Relaxed structures from a DFT study of the Σ73 (11 -3 4)[11-2] symmetric tilt grain boundary in bcc Ta

They can include metastable forms and reference structures, such as a clean host or a free molecule. Learned potentials proposed many of the starting structures, and made any amorphous part.

The cleaved cell (Ta184, net moment 3.9 μB), relaxed in r2SCAN:
184
Lattice="13.4919 -8.1511 0 2.6984 8.1511 0 0 0 38.5185" pbc="T T F"
Ta 11.084 1.695 6.97
Ta 11.132 -5.56 7.098
Ta 12.094 -2.687 7.188
Ta 14.849 -2.926 7.28
Ta 6.877 5.414 7.343
Ta 13.518 -7.425 7.446
Ta 8.405 0.934 7.437
Ta 2.198 2.496 7.401
Ta 9.383 -3.596 7.581
Ta 4.1 4.582 7.681
Ta 13.477 -0.1 7.797
Ta 5.596 -0.02 7.947
Ta 9.491 3.706 8.182
Ta 2.802 -0.623 8.33
Ta 10.792 -0.698 8.477
Ta 13.215 -4.858 8.691
Ta 6.823 2.988 8.662
Ta 8.109 -1.484 8.911
Ta 2.769 6.772 9.034
Ta 4.202 2.096 9.199
Ta 12.215 2.218 9.335
Ta 5.433 -2.268 9.566
Ta 13.525 -2.199 9.64
Ta 9.515 1.417 9.816
Ta 1.443 1.365 9.863
Ta 10.876 -3.168 9.955
Ta 5.424 5.094 9.979
Ta 2.479 4.192 10.084
Ta 14.84 0.755 10.238
Ta 6.814 0.657 10.291
Ta 8.148 -3.81 10.594
Ta 4.077 -0.158 10.844
Ta 12.188 -0.124 10.924
Ta 8.132 3.533 11.152
Ta 13.518 -4.605 11.384
Ta 9.497 -0.961 11.43
Ta 4.102 7.206 11.455
Ta 5.448 2.738 11.681
Ta 10.842 -5.374 11.8
Ta 6.789 -1.706 11.953
Ta 14.917 -1.695 11.981
Ta 2.756 1.997 12.231
Ta 10.842 1.98 12.235
Ta 12.157 -2.452 12.54
Ta 6.751 5.65 12.508
Ta 13.536 -6.998 12.814
Ta 8.121 1.181 12.795
Ta 4.018 4.845 12.968
Ta 9.473 -3.259 13.085
Ta 5.413 0.409 13.302
Ta 13.541 0.431 13.348
Ta 6.774 -4.043 13.587
Ta 1.37 4.093 13.612
Ta 2.714 -0.371 13.872
Ta 10.827 -0.377 13.899
Ta 6.75 3.299 14.141
Ta 12.214 -4.814 14.284
Ta 8.122 -1.143 14.443
Ta 2.714 7.025 14.453
Ta 9.489 -5.587 14.724
Ta 4.06 2.492 14.684
Ta 13.479 -1.971 14.984
Ta 5.405 -1.921 14.956
Ta 9.45 1.733 15.227
Ta 1.32 1.712 15.289
Ta 5.347 5.416 15.396
Ta 10.809 -2.692 15.619
Ta 12.148 -7.16 15.838
Ta 6.763 1.011 15.833
Ta 2.649 4.602 15.869
Ta 8.109 -3.47 16.042
Ta 4.066 0.186 16.277
Ta 12.183 0.153 16.29
Ta 8.077 3.811 16.539
Ta 9.469 -0.59 17.009
Ta 1.41 -0.736 17.124
Ta 10.84 -5.046 17.254
Ta 13.657 -4.195 17.26
Ta 5.343 3.263 17.253
Ta 14.769 -1.363 17.357
Ta 6.778 -1.339 17.356
Ta 10.827 2.188 17.529
Ta 2.671 2.156 17.607
Ta 3.934 -2.201 17.731
Ta 11.969 -2.067 18.204
Ta 13.395 -6.762 18.342
Ta 8.234 1.525 18.437
Ta 2.938 4.897 18.515
Ta 9.448 -2.967 18.565
Ta 5.507 0.83 18.63
Ta 13.372 0.61 18.701
Ta 6.851 -3.805 18.762
Ta 11.967 -4.631 19.988
Ta 13.982 -2.48 19.994
Ta 5.252 -1.674 19.998
Ta 7.913 -0.948 20.006
Ta 10.545 -0.067 19.97
Ta 2.712 0.304 19.999
Ta 11.8 2.63 19.989
Ta 4.187 2.839 20.002
Ta 1.336 3.021 19.991
Ta 6.914 3.549 19.974
Ta 5.112 5.653 19.992
Ta 2.719 7.347 19.99
Ta 6.692 -3.856 21.313
Ta 13.318 0.56 21.276
Ta 9.316 -3.036 21.44
Ta 5.427 0.806 21.409
Ta 8.152 1.481 21.548
Ta 2.915 4.893 21.478
Ta 13.347 -6.773 21.628
Ta 11.872 -2.105 21.715
Ta 3.892 -2.192 22.251
Ta 10.756 2.135 22.427
Ta 2.617 2.153 22.388
Ta 14.712 -1.398 22.625
Ta 10.781 -5.077 22.723
Ta 13.606 -4.202 22.703
Ta 6.718 -1.358 22.659
Ta 5.283 3.273 22.746
Ta 1.362 -0.744 22.878
Ta 9.415 -0.625 22.967
Ta 8.016 3.782 23.495
Ta 12.135 0.118 23.681
Ta 4.011 0.181 23.743
Ta 8.078 -3.509 23.954
Ta 12.103 -7.19 24.135
Ta 2.595 4.584 24.121
Ta 6.721 0.993 24.167
Ta 10.777 -2.73 24.346
Ta 5.291 5.406 24.577
Ta 1.251 1.706 24.709
Ta 9.419 1.692 24.773
Ta 13.43 -2.008 25.015
Ta 5.356 -1.931 25.066
Ta 9.452 -5.627 25.273
Ta 3.98 2.479 25.331
Ta 8.069 -1.157 25.556
Ta 2.641 7.013 25.551
Ta 12.151 -4.843 25.677
Ta 6.695 3.28 25.869
Ta 2.642 -0.389 26.12
Ta 10.782 -0.427 26.065
Ta 14.808 -4.086 26.439
Ta 9.43 4.078 26.386
Ta 13.502 0.392 26.634
Ta 5.377 0.39 26.685
Ta 9.46 -3.282 26.867
Ta 4 4.846 26.972
Ta 13.488 -6.969 27.181
Ta 8.093 1.169 27.202
Ta 12.15 -2.52 27.44
Ta 6.744 5.644 27.496
Ta 10.82 1.949 27.74
Ta 2.694 1.972 27.818
Ta 6.77 -1.701 28.067
Ta 14.867 -1.725 28.073
Ta 10.849 -5.406 28.298
Ta 5.404 2.738 28.346
Ta 9.475 -0.934 28.573
Ta 4.053 7.202 28.59
Ta 13.488 -4.635 28.819
Ta 8.112 3.517 28.848
Ta 4.037 -0.167 29.096
Ta 12.156 -0.167 29.063
Ta 8.106 -3.845 29.326
Ta 2.691 4.302 29.493
Ta 6.761 0.605 29.718
Ta 14.849 0.611 29.673
Ta 10.814 -3.085 29.921
Ta 5.373 5.055 29.952
Ta 1.362 1.393 30.214
Ta 9.428 1.379 30.219
Ta 13.512 -2.304 30.372
Ta 5.41 -2.305 30.487
Ta 12.159 2.179 30.594
Ta 4.18 2.095 30.671
Ta 8.233 -1.551 30.907
Ta 2.861 6.709 30.942
Ta 12.222 -5.165 31.03
Ta 6.931 3.001 31.194
Ta 2.78 -0.684 31.292
Ta 10.93 -0.699 31.293
Ta 9.545 3.817 31.549
